Relaxed crystal structures

Mg8Ge3SiO16 (P-4m2), relaxed in r2SCAN:
{"group": "P-4m2", "cell": {"a": 5.8, "c": 8.203}, "sites": [["Si", "1a", 0, 0, 0], ["Ge", "1c", 0.5, 0.5, 0.5], ["Ge", "2g", 0, 0.5, 0.7503], ["Mg", "4j", 0.248, 0, 0.6273], ["Mg", "4k", 0.7519, 0.5, 0.1228], ["O", "4j", 0.2358, 0, 0.883], ["O", "4k", 0.7504, 0.5, 0.3736], ["O", "4j", 0.7492, 0, 0.3757], ["O", "4k", 0.2509, 0.5, 0.8744]]}

Hf5Ge3Si2O20 (I-4), relaxed in r2SCAN:
{"group": "I-4", "cell": {"a": 10.738, "c": 10.5}, "sites": [["Ge", "2a", 0, 0, 0], ["Ge", "2d", 0, 0.5, 0.75], ["Ge", "8g", 0.1004, 0.1996, 0.2499], ["Si", "8g", 0.3993, 0.7996, -0.0003], ["Hf", "2b", 0, 0, 0.5], ["Hf", "2c", 0, 0.5, 0.25], ["Hf", "8g", 0.3993, 0.8027, 0.4999], ["Hf", "8g", 0.0996, 0.2005, 0.7499], ["O", "8g", 0.1428, 0.0149, 0.0815], ["O", "8g", 0.5328, 0.8147, 0.078], ["O", "8g", 0.2664, 0.7837, 0.0778], ["O", "8g", 0.4156, 0.6665, 0.9213], ["O", "8g", 0.3851, 0.9335, 0.9219], ["O", "8g", 0.6428, 0.0116, 0.1691], ["O", "8g", 0.2443, 0.2122, 0.1697], ["O", "8g", 0.9576, 0.1858, 0.1673], ["O", "8g", 0.1113, 0.0562, 0.3312], ["O", "8g", 0.0888, 0.3439, 0.3297]]}

SrLaAlGeO6 (R3), relaxed in SCAN:
{"group": "R3", "cell": {"a": 5.368, "c": 13.135}, "sites": [["Ge", "3a", 0, 0, 0], ["Al", "3a", 0, 0, 0.4999], ["La", "3a", 0, 0, 0.25], ["Sr", "3a", 0, 0, 0.7499], ["O", "9b", 0.5197, 0.0009, 0.2501], ["O", "9b", 0.4857, -0.0008, 0.7497]]}

CaSmAlGeO6 (Pc), relaxed in r2SCAN:
{"group": "Pn", "cell": {"a": 5.278, "b": 5.294, "c": 7.461, "beta": 90.02}, "sites": [["Ge", "2a", 0.5, 0.7479, 0], ["Al", "2a", -0.0002, 0.2524, 0.0006], ["Sm", "2a", 0.9924, 0.7824, 0.2501], ["Ca", "2a", 0.006, 0.7209, 0.7503], ["O", "2a", 0.0649, 0.2392, 0.2511], ["O", "2a", 0.9329, 0.26, 0.7495], ["O", "2a", 0.721, 0.0276, 0.0357], ["O", "2a", 0.2826, 0.4693, 0.9659], ["O", "2a", 0.723, 0.0294, 0.4652], ["O", "2a", 0.2803, 0.468, 0.5349]]}
